Relaxed structures from a DFT study of a free-standing 0.95 nm diameter [100] nanowire of TiSi2 (Fddd); with a the shortest axis and c the longest, 24 atoms per repeat

They can include metastable forms, forms that only their symmetry keeps from distorting, and reference structures, such as a clean host or a free molecule. Many lattices were held, and may come from another functional.

A wire (16 Si and 8 Ti atoms), relaxed in PBEsol:
24
Lattice="4.7813 0 0 0 20.1 0 0 -10.05 17.4071" pbc="T F F"
Si 1.368 2.001 5.563
Si 3.413 8.049 5.563
Ti 3.705 3.006 5.817
Ti 1.076 7.044 5.817
Si 1.158 4.435 5.87
Si 3.623 5.615 5.87
Ti 4.748 1.191 7.534
Ti 0.034 8.859 7.534
Si 2.335 2.327 7.823
Si 2.446 7.723 7.823
Si 0.015 3.71 7.964
Ti 2.391 5.025 8.02
Si 4.766 6.34 7.964
Si 3.558 1.282 9.673
Si 1.223 8.768 9.673
Si 3.592 4.365 10.043
Si 1.189 5.685 10.043
Ti 1.229 2.893 10.062
Ti 3.552 7.157 10.062
Si 3.841 2.526 11.621
Si 0.941 7.524 11.621
Ti 0 5.025 12.156
Si 2.146 3.843 12.385
Si 2.635 6.207 12.385

A wire (16 Si and 8 Ti atoms), relaxed in r2SCAN:
24
Lattice="4.7813 0 0 0 20.1 0 0 -10.05 17.4071" pbc="T F F"
Si 1.34 2.01 5.561
Si 3.441 8.04 5.561
Ti 3.685 3.003 5.822
Ti 1.097 7.047 5.822
Si 1.15 4.432 5.869
Si 3.631 5.618 5.868
Ti 4.736 1.17 7.575
Ti 0.044 8.88 7.575
Si 2.325 2.312 7.829
Si 2.456 7.738 7.83
Si 0.021 3.702 7.969
Ti 2.391 5.025 8.018
Si 4.761 6.348 7.968
Si 3.373 1.11 9.658
Si 1.408 8.939 9.658
Si 3.604 4.402 10.031
Si 1.177 5.649 10.03
Ti 1.234 2.905 10.085
Ti 3.547 7.146 10.085
Si 3.728 2.522 11.494
Si 1.054 7.527 11.495
Ti 0 5.024 12.17
Si 2.156 3.837 12.458
Si 2.626 6.212 12.455

A wire (16 Si and 8 Ti atoms, net moment 0.8 μB), relaxed in r2SCAN:
24
Lattice="4.7813 0 0 0 20.1 0 0 -10.05 17.4071" pbc="T F F"
Si 1.354 2 5.571
Si 3.428 8.05 5.571
Ti 3.689 3.007 5.826
Ti 1.092 7.043 5.826
Si 1.156 4.429 5.865
Si 3.625 5.621 5.865
Ti 4.734 1.165 7.573
Ti 0.048 8.885 7.574
Si 2.325 2.319 7.83
Si 2.456 7.731 7.829
Si 0.02 3.7 7.968
Ti 2.391 5.025 8.02
Si 4.761 6.35 7.967
Si 3.359 1.107 9.662
Si 1.422 8.943 9.662
Si 3.603 4.401 10.031
Si 1.178 5.65 10.031
Ti 1.231 2.904 10.083
Ti 3.551 7.147 10.082
Si 3.73 2.519 11.495
Si 1.05 7.532 11.497
Ti 0 5.024 12.166
Si 2.156 3.837 12.448
Si 2.625 6.21 12.444
